Relaxed structures: P21/c HfO2(10-1) on Pmc21 AlInN2(010) [wurtzite (10-10)]

1 cell of HfO2(10-1) on 2 of AlInN2(010), with [010] along [001]; the film is strained by +3.8% and −1.9% in the plane and −1.7% along its normal. The learned potential PET-MAD placed the film on the substrate, for up to three pairs of terminations. DFT then relaxed up to 6 Å on each side of the interface, with the rest of the substrate held and the rest of the film rigid, and the same atoms of each slab alone.

The interface (16 Al, 20 Hf, 16 In, 32 N and 40 O atoms), relaxed in r2SCAN+rVV10:
124
Lattice="0 5.3682 0 -6.5761 0 0 0 0 56" pbc="T T F"
N -3.288 3.134 7.259
N 0 3.134 7.259
In -3.29 5.17 7.417
In -0.002 5.17 7.417
Al -4.932 2.661 8.042
Al -1.644 2.661 8.042
N -4.934 0.783 8.281
N -1.646 0.783 8.281
N -4.933 3.475 9.807
N -1.645 3.475 9.807
Al -4.932 5.346 10.022
Al -1.644 5.346 10.022
N -3.289 0.509 10.837
N -0.001 0.509 10.837
In -3.289 2.694 10.901
In -0.001 2.694 10.901
In -3.288 5.364 12.932
In 0 5.364 12.932
N -3.288 3.183 13.011
N 0 3.183 13.011
Al -4.932 2.673 13.875
Al -1.644 2.673 13.875
N -4.932 0.796 14.028
N -1.644 0.796 14.028
N -4.932 3.481 15.571
N -1.644 3.481 15.571
Al -4.932 5.357 15.724
Al -1.644 5.357 15.724
N -3.288 0.499 16.587
N 0 0.499 16.587
In -3.288 2.68 16.667
In 0 2.68 16.667
In -3.288 5.364 18.694
In 0 5.364 18.694
N -3.288 3.183 18.774
N 0 3.183 18.774
Al -4.932 2.673 19.637
Al -1.644 2.673 19.637
N -4.932 0.796 19.79
N -1.644 0.796 19.79
N -4.932 3.481 21.333
N -1.644 3.481 21.333
Al -4.932 5.357 21.486
Al -1.644 5.357 21.486
N -3.288 0.499 22.349
N 0 0.499 22.349
In -3.288 2.68 22.429
In 0 2.68 22.429
In -6.565 0.008 24.487
In -3.292 0.015 24.463
N -3.274 3.206 24.499
N -0.003 3.188 24.525
Al -4.903 2.667 25.334
Al -1.662 2.704 25.377
N -4.919 0.802 25.592
N -1.651 0.83 25.564
N -4.886 3.505 26.972
N -1.657 3.547 27.086
Al -1.681 0.076 27.288
Al -4.882 5.357 27.354
In -6.528 2.624 27.958
N -0.003 0.498 28.115
N -3.271 0.668 28.258
In -3.3 2.845 28.288
O -4.768 4.17 29.491
O -1.936 3.912 30.005
Hf -0.005 5.144 30.15
Hf -3.337 0.065 30.429
O -1.507 1.143 30.503
O -5.207 1.028 30.872
O -6.41 3.5 31.377
Hf -1.72 2.781 31.878
O -3.629 3.879 32.026
O -3.222 1.271 32.329
Hf -5.087 2.385 32.481
O -0.435 1.689 33.085
O -1.498 4.426 33.218
Hf -3.397 5.039 33.877
O -5.336 3.988 34.001
O -4.88 1.198 34.283
Hf -0.233 0.123 34.417
O -2.159 0.709 35.121
O -3.187 3.397 35.139
Hf -5.125 2.818 35.832
O -0.478 3.871 35.955
O -0.003 1.299 36.24
Hf -1.931 2.349 36.365
O -3.869 1.773 37.059
O -4.898 4.462 37.075
Hf -0.256 5.032 37.774
O -2.184 3.981 37.9
O -1.716 1.185 38.18
Hf -3.644 0.136 38.305
O -5.579 0.709 39.004
O -0.031 3.397 39.022
Hf -1.968 2.818 39.715
O -3.898 3.871 39.838
O -3.422 1.299 40.123
Hf -5.351 2.349 40.247
O -0.713 1.773 40.942
O -1.741 4.462 40.958
Hf -3.676 5.032 41.657
O -5.604 3.981 41.782
O -5.135 1.185 42.063
Hf -0.488 0.136 42.188
O -2.422 0.709 42.886
O -3.45 3.397 42.905
Hf -5.375 2.832 43.641
O -0.75 3.868 43.682
O -0.284 1.303 44.008
Hf -2.22 2.346 44.134
O -5.105 4.561 44.77
O -4.131 1.831 44.921
Hf -0.494 5.037 45.456
O -2.4 3.986 45.718
O -1.979 1.145 45.999
Hf -3.908 0.053 46.223
O -0.151 3.243 46.389
O -5.89 0.602 46.84
Hf -2.254 2.667 47.414
Hf -5.606 2.395 47.746
O -4.057 3.836 47.652
O -3.709 1.344 47.893
O -0.772 2.477 48.742

The strained slab of P21/c HfO2(10-1) alone (20 Hf and 40 O atoms), relaxed in r2SCAN+rVV10:
60
Lattice="0 5.3682 0 -6.5761 0 0 0 0 33.6" pbc="T T F"
O -4.83 5.173 7.095
O -1.893 4.035 7.934
Hf -6.568 5.086 8.087
O -1.544 1.156 8.177
Hf -3.345 5.349 8.408
O -6.284 3.275 8.969
O -5.471 0.533 9.475
Hf -1.696 2.737 9.596
O -3.624 3.831 9.82
O -3.213 1.308 10.093
Hf -5.11 2.364 10.36
O -1.47 4.534 10.879
O -0.503 1.894 11.055
Hf -3.381 5.038 11.687
O -5.322 3.987 11.798
O -4.848 1.188 12.132
Hf -0.223 0.152 12.165
O -2.152 0.712 12.907
O -3.18 3.4 12.925
Hf -5.117 2.822 13.618
O -0.47 3.874 13.741
O -6.571 1.303 14.027
Hf -1.924 2.353 14.151
O -3.862 1.776 14.845
O -4.89 4.465 14.861
Hf -0.249 5.035 15.56
O -2.176 3.985 15.686
O -1.708 1.188 15.966
Hf -3.637 0.14 16.091
O -5.571 0.712 16.79
O -0.023 3.4 16.808
Hf -1.96 2.822 17.501
O -3.89 3.874 17.624
O -3.415 1.303 17.909
Hf -5.343 2.353 18.033
O -0.705 1.776 18.728
O -1.734 4.465 18.744
Hf -3.668 5.035 19.443
O -5.596 3.985 19.568
O -5.128 1.188 19.849
Hf -0.48 0.14 19.974
O -2.415 0.712 20.672
O -3.443 3.4 20.691
Hf -5.367 2.836 21.427
O -0.742 3.871 21.468
O -0.276 1.306 21.794
Hf -2.213 2.35 21.92
O -5.097 4.565 22.556
O -4.124 1.834 22.707
Hf -0.486 5.04 23.242
O -2.392 3.989 23.504
O -1.971 1.149 23.785
Hf -3.901 0.056 24.009
O -0.144 3.246 24.175
O -5.883 0.606 24.626
Hf -2.246 2.67 25.2
O -4.049 3.839 25.439
Hf -5.598 2.398 25.532
O -3.701 1.348 25.679
O -0.764 2.48 26.529
